Relaxed surfaces of La3Sb2S (Fddd)

Miller indices refer to the conventional cell with roughly a = 8.9 Å, b = 12.7 Å, c = 26.9 Å. A slab's termination, or an adsorbate's site, needn't be the most stable one. Unless it was free, the lattice is the bulk crystal's, which may come from another functional.

A (010) slab with O added as an adsorbate (24 La, 1 O, 8 S and 16 Sb atoms), relaxed in r2SCAN+rVV10 with the first 24 atoms held:
49
Lattice="8.934 0 0 -4.467 13.3943 0 0 0 25.26" pbc="T T F"
Sb 1.147 3.318 6.456
Sb 5.554 3.38 6.456
Sb 5.57 7.87 6.514
Sb -3.337 12.222 6.514
La 7.766 1.06 6.677
La -1.065 5.637 6.677
S 1.13 7.855 6.764
La -1.01 10.036 6.769
La 3.243 10.056 6.769
S 1.104 12.237 6.764
La 3.399 1.045 6.882
La 3.301 5.653 6.882
La 1.254 3.349 9.746
La 5.447 3.348 9.746
S 3.347 1.116 9.791
Sb 7.818 1.168 9.782
Sb -1.118 5.529 9.782
S 3.353 5.581 9.791
La 1.18 7.745 9.778
Sb -1.123 10.002 9.841
Sb 3.356 10.09 9.841
La 1.054 12.346 9.778
La 5.521 7.741 9.887
La -3.287 12.351 9.887
La 3.299 1.082 12.935
La 3.402 5.614 12.935
La 7.868 1.058 12.976
Sb 5.594 3.311 13.014
Sb 1.107 3.385 13.014
La -1.167 5.638 12.976
S 5.566 7.819 12.969
Sb 1.133 7.867 12.96
La -1.239 10.044 13.003
La 3.473 10.047 13.003
Sb 1.101 12.223 12.96
S -3.332 12.271 12.969
S 7.838 0.803 15.806
S -1.137 5.893 15.806
La 5.598 7.749 15.911
La -3.363 12.341 15.911
La 1.087 7.754 16.087
La 1.148 12.336 16.087
Sb 3.34 1.18 16.279
Sb 3.362 5.515 16.279
Sb 3.376 10.035 16.27
Sb -1.141 10.055 16.27
La 0.748 3.343 16.351
La 5.955 3.353 16.351
O -1.115 3.35 17.397

A (010) slab (24 La, 8 S and 16 Sb atoms), relaxed in r2SCAN+rVV10 with the first 24 atoms held:
48
Lattice="8.934 0 0 -4.467 13.3943 0 0 0 25.26" pbc="T T F"
Sb 1.147 3.318 6.456
Sb 5.554 3.38 6.456
Sb 5.57 7.87 6.514
Sb -3.337 12.222 6.514
La 7.766 1.06 6.677
La -1.065 5.637 6.677
S 1.13 7.855 6.764
La -1.01 10.036 6.769
La 3.243 10.056 6.769
S 1.104 12.237 6.764
La 3.399 1.045 6.882
La 3.301 5.653 6.882
La 1.254 3.349 9.746
La 5.447 3.348 9.746
S 3.347 1.116 9.791
Sb 7.818 1.168 9.782
Sb -1.118 5.529 9.782
S 3.353 5.581 9.791
La 1.18 7.745 9.778
Sb -1.123 10.002 9.841
Sb 3.356 10.09 9.841
La 1.054 12.346 9.778
La 5.521 7.741 9.887
La -3.287 12.351 9.887
La 3.288 1.043 12.866
Sb 5.579 3.305 12.918
Sb 1.122 3.391 12.918
La 3.414 5.652 12.867
La 7.878 1.051 12.979
La -1.177 5.645 12.979
S 5.581 7.81 12.965
Sb 1.118 7.865 12.978
La -1.256 10.043 13.01
La 3.49 10.048 13.01
Sb 1.117 12.225 12.978
S -3.347 12.28 12.965
La 5.633 7.741 15.875
La -3.398 12.349 15.875
S 7.831 1.157 15.994
La 5.693 3.339 15.991
La 1.01 3.357 15.99
S -1.129 5.54 15.994
La 1.065 7.755 16.083
La 1.17 12.335 16.083
Sb 3.337 1.172 16.244
Sb 3.366 5.523 16.244
Sb 3.381 10.013 16.302
Sb -1.146 10.077 16.302
